Relaxed structures: Fm-3m Al(100) on Pm-3m VRh3(100)

9 cells of Al(100) on 5 of VRh3(100), with [01-1] along [012]; the film is strained by −0.1% and −0.1% in the plane and +0.2% along its normal. The learned potential PET-MAD placed the film on the substrate, for up to three pairs of terminations. DFT then relaxed up to 6 Å on each side of the interface, with the rest of the substrate held and the rest of the film rigid, and the same atoms of each slab alone.

The interface (Al54Rh60V20), relaxed in r2SCAN+rVV10:
134
Lattice="3.7693 7.5386 0 -7.5386 3.7693 0 0 0 38.4" pbc="T T F"
Rh -1.892 1.884 6.619
Rh -5.661 5.654 6.619
Rh -1.892 5.654 6.619
Rh 1.877 5.654 6.619
Rh -1.892 9.423 6.619
V -7.531 3.767 6.825
V -3.762 3.767 6.825
V 0.008 3.767 6.825
V -3.762 7.536 6.825
V 0.008 7.536 6.825
Rh -0.001 1.882 8.511
Rh -5.656 3.768 8.512
Rh -1.887 3.768 8.512
Rh 1.883 3.768 8.512
Rh -3.771 5.651 8.511
Rh -0.001 5.651 8.511
Rh -1.887 7.537 8.512
Rh 1.883 7.537 8.512
Rh -3.771 9.42 8.511
Rh -0.001 9.42 8.511
Rh -1.886 1.884 10.412
Rh -5.656 5.653 10.412
Rh -1.886 5.653 10.412
Rh 1.883 5.653 10.412
Rh -1.886 9.422 10.412
V -7.538 3.769 10.486
V -3.768 3.769 10.486
V 0.001 3.769 10.486
V -3.768 7.538 10.486
V 0.001 7.538 10.486
Rh -3.769 1.885 12.291
Rh 0 1.885 12.291
Rh -5.654 3.769 12.291
Rh -1.885 3.769 12.291
Rh 1.885 3.769 12.291
Rh -3.769 5.654 12.291
Rh 0 5.654 12.291
Rh -1.885 7.539 12.291
Rh 1.885 7.539 12.291
Rh -3.769 9.423 12.291
V 0 0 14.176
Rh -1.885 1.885 14.176
V -3.769 3.769 14.176
V 0 3.769 14.176
Rh -5.654 5.654 14.176
Rh -1.885 5.654 14.176
Rh 1.885 5.654 14.176
V -3.769 7.539 14.176
V 0 7.539 14.176
Rh -1.885 9.423 14.176
Rh 0 1.885 16.013
Rh -5.659 3.771 16.031
Rh -1.879 3.768 16.031
Rh 1.89 3.777 16.022
Rh 0.008 5.649 16.022
Rh -3.768 5.66 16.031
Rh -1.885 7.539 16.013
Rh 1.88 7.531 16.022
Rh -3.777 9.428 16.022
Rh -0.002 9.418 16.031
Rh -1.86 1.848 17.904
Rh -5.68 5.691 17.904
Rh -1.848 5.68 17.904
Rh -1.922 9.398 17.904
V -3.768 3.77 17.964
V 0.007 3.778 17.984
Rh 1.884 5.654 17.957
V -3.776 7.545 17.984
V 0.008 7.533 17.984
V 3.764 7.532 17.984
Rh -5.651 3.785 19.69
Rh -1.887 3.755 19.691
Rh -3.754 5.652 19.69
Rh -0.015 9.427 19.69
Rh 0 1.886 19.792
Rh -0.012 5.631 19.841
Rh -5.63 7.527 19.841
Rh -1.884 7.539 19.792
Rh 1.861 7.551 19.84
Rh -3.757 9.448 19.84
Al -0.049 0.133 21.538
Al -2.133 2.048 21.475
Al 0.051 3.638 21.541
Al -2.049 5.405 21.476
Al -5.405 5.491 21.475
Al -0.132 7.489 21.541
Al -3.638 7.589 21.538
Al -1.723 9.672 21.473
Al 1.885 5.656 21.562
Al -3.77 3.782 23.567
Al -0.057 5.231 23.708
Al -5.219 7.489 23.71
Al 1.455 7.607 23.708
Al -3.709 9.865 23.71
Al -1.196 2.629 23.851
Al -6.347 4.933 23.851
Al -2.614 6.357 23.851
Al -1.149 8.745 23.852
Al 1.886 5.665 25.721
Al -0.635 0.625 25.788
Al -3.126 1.911 25.753
Al -5.639 3.139 25.753
Al 0.636 3.168 25.788
Al -1.898 4.423 25.753
Al -4.41 5.651 25.753
Al -0.611 6.915 25.788
Al -3.155 8.185 25.788
Al -1.255 2.525 27.728
Al -3.768 3.781 27.728
Al -6.281 5.037 27.728
Al 0.001 5.037 27.728
Al -2.512 6.294 27.728
Al -5.025 7.55 27.728
Al 1.258 7.55 27.728
Al -1.255 8.807 27.728
Al -3.768 10.063 27.728
Al -0.628 0.64 29.743
Al -3.141 1.896 29.743
Al -5.653 3.153 29.743
Al 0.629 3.153 29.743
Al -1.884 4.409 29.743
Al -4.397 5.666 29.743
Al 1.885 5.666 29.743
Al -0.628 6.922 29.743
Al -3.141 8.179 29.743
Al -1.255 2.523 31.775
Al -3.768 3.779 31.775
Al -6.281 5.036 31.775
Al 0.002 5.036 31.775
Al -2.511 6.292 31.775
Al -5.024 7.549 31.775
Al 1.258 7.549 31.775
Al -1.255 8.805 31.775
Al -3.768 10.062 31.775

The strained slab of Fm-3m Al(100) alone (Al54), relaxed in r2SCAN+rVV10:
54
Lattice="3.7693 7.5386 0 -7.5386 3.7693 0 0 0 24" pbc="T T F"
Al -0.627 0.645 7.122
Al -3.14 1.901 7.122
Al -5.653 3.158 7.122
Al 0.63 3.158 7.122
Al -1.883 4.414 7.122
Al -4.396 5.671 7.122
Al 1.886 5.671 7.122
Al -0.627 6.927 7.122
Al -3.14 8.184 7.122
Al -1.255 2.53 9.071
Al -3.768 3.786 9.071
Al -6.281 5.043 9.071
Al 0.001 5.043 9.071
Al -2.511 6.299 9.071
Al -5.024 7.555 9.071
Al 1.258 7.555 9.071
Al -1.255 8.812 9.071
Al -3.768 10.068 9.071
Al -0.627 0.645 10.981
Al -3.14 1.901 10.981
Al -5.653 3.158 10.981
Al 0.63 3.158 10.981
Al -1.883 4.414 10.981
Al -4.396 5.671 10.981
Al 1.886 5.671 10.981
Al -0.627 6.927 10.981
Al -3.14 8.184 10.981
Al -1.255 2.53 13.011
Al -3.768 3.786 13.011
Al -6.281 5.043 13.011
Al 0.001 5.043 13.011
Al -2.512 6.299 13.011
Al -5.025 7.556 13.011
Al 1.257 7.556 13.011
Al -1.255 8.812 13.011
Al -3.768 10.068 13.011
Al -0.628 0.645 15.026
Al -3.141 1.902 15.026
Al -5.654 3.158 15.026
Al 0.629 3.158 15.026
Al -1.884 4.415 15.026
Al -4.397 5.671 15.026
Al 1.885 5.671 15.026
Al -0.628 6.927 15.026
Al -3.141 8.184 15.026
Al -1.255 2.528 17.058
Al -3.768 3.785 17.058
Al -6.281 5.041 17.058
Al 0.002 5.041 17.058
Al -2.511 6.298 17.058
Al -5.024 7.554 17.058
Al 1.258 7.554 17.058
Al -1.255 8.81 17.058
Al -3.768 10.067 17.058

The interface (Al54Rh60V20), relaxed in r2SCAN+rVV10:
134
Lattice="3.7693 7.5386 0 -7.5386 3.7693 0 0 0 38.4" pbc="T T F"
Rh -3.769 1.886 6.642
Rh 0.001 1.886 6.642
Rh -5.652 3.769 6.642
Rh -1.882 3.769 6.642
Rh -3.769 5.655 6.642
Rh 0.001 5.655 6.642
Rh -5.652 7.538 6.642
Rh -1.882 7.538 6.642
Rh 1.887 7.538 6.642
Rh -3.769 9.425 6.642
V -7.535 3.771 8.33
V -3.766 3.771 8.33
V 0.004 3.771 8.33
V -3.766 7.54 8.33
V 0.004 7.54 8.33
Rh -1.888 1.884 8.417
Rh -5.657 5.654 8.417
Rh -1.888 5.654 8.417
Rh 1.881 5.654 8.417
Rh -1.888 9.423 8.417
Rh -3.77 1.884 10.3
Rh -0.001 1.884 10.3
Rh -5.656 3.769 10.3
Rh -1.887 3.769 10.3
Rh 1.882 3.769 10.3
Rh -3.77 5.654 10.3
Rh -0.001 5.654 10.3
Rh -1.887 7.539 10.3
Rh 1.882 7.539 10.3
Rh -3.77 9.423 10.3
V 0 0 12.14
Rh -1.885 1.885 12.14
V -3.769 3.769 12.14
V 0 3.769 12.14
Rh -5.654 5.654 12.14
Rh -1.885 5.654 12.14
Rh 1.885 5.654 12.14
V -3.769 7.539 12.14
V 0 7.539 12.14
Rh -1.885 9.423 12.14
Rh -3.769 1.885 14.024
Rh 0 1.885 14.024
Rh -5.654 3.769 14.024
Rh -1.885 3.769 14.024
Rh 1.885 3.769 14.024
Rh -3.769 5.654 14.024
Rh 0 5.654 14.024
Rh -1.885 7.539 14.024
Rh 1.885 7.539 14.024
Rh -3.769 9.423 14.024
V 0.001 0.001 15.835
V -3.769 3.775 15.834
V 0.002 3.771 15.832
V -3.769 7.539 15.832
V 0.001 7.534 15.834
Rh -1.882 1.885 15.906
Rh 1.881 5.642 15.911
Rh -5.65 5.667 15.911
Rh -1.885 5.654 15.908
Rh -1.887 9.424 15.906
Rh -3.768 1.885 17.817
Rh 0.019 1.883 17.814
Rh -5.651 3.785 17.808
Rh -1.862 3.778 17.808
Rh 0.004 5.641 17.831
Rh -3.771 5.669 17.831
Rh -1.905 7.532 17.808
Rh 1.884 7.525 17.808
Rh -3.786 9.428 17.814
Rh 1.885 3.771 17.865
V -3.745 3.75 19.446
V -0.019 7.559 19.447
V 0.001 0.002 19.486
V -0.01 3.742 19.532
V -3.759 7.57 19.529
Rh -1.859 1.869 19.698
Rh -1.907 9.442 19.697
Rh -5.634 5.646 19.808
Rh -1.881 5.656 19.77
Rh 1.866 5.665 19.809
Al 0.061 1.691 21.519
Al -2.066 3.495 21.493
Al -5.325 3.597 21.484
Al -0.132 5.593 21.512
Al -3.635 5.717 21.504
Al 1.56 7.718 21.49
Al -1.706 7.812 21.487
Al -3.823 9.625 21.518
Al -5.649 7.542 21.559
Al -3.755 1.91 23.543
Al -0.055 3.353 23.616
Al -3.683 7.983 23.619
Al -5.199 5.61 23.687
Al 1.462 5.73 23.683
Al -1.191 0.741 23.819
Al -2.586 4.498 23.829
Al -1.142 6.861 23.831
Al -2.558 10.605 23.819
Al 0.646 1.298 25.737
Al -1.882 2.545 25.701
Al -4.389 3.77 25.71
Al -0.594 5.029 25.735
Al -3.139 6.32 25.737
Al -5.637 7.559 25.664
Al 0.653 7.58 25.712
Al -1.854 8.806 25.7
Al -4.383 10.051 25.738
Al -1.24 0.649 27.677
Al -3.752 1.905 27.677
Al -6.265 3.162 27.677
Al 0.017 3.162 27.677
Al -2.496 4.418 27.677
Al -5.009 5.675 27.677
Al 1.273 5.675 27.677
Al -1.24 6.931 27.677
Al -3.752 8.188 27.677
Al -1.868 2.534 29.693
Al -4.381 3.79 29.693
Al -6.894 5.047 29.693
Al -0.612 5.047 29.693
Al -3.125 6.303 29.693
Al -5.638 7.559 29.693
Al 0.645 7.56 29.693
Al -1.868 8.816 29.693
Al -4.381 10.072 29.693
Al -1.239 0.647 31.724
Al -3.752 1.904 31.724
Al -6.265 3.16 31.724
Al 0.018 3.16 31.724
Al -2.495 4.417 31.724
Al -5.008 5.673 31.724
Al 1.274 5.673 31.724
Al -1.239 6.93 31.724
Al -3.752 8.186 31.724
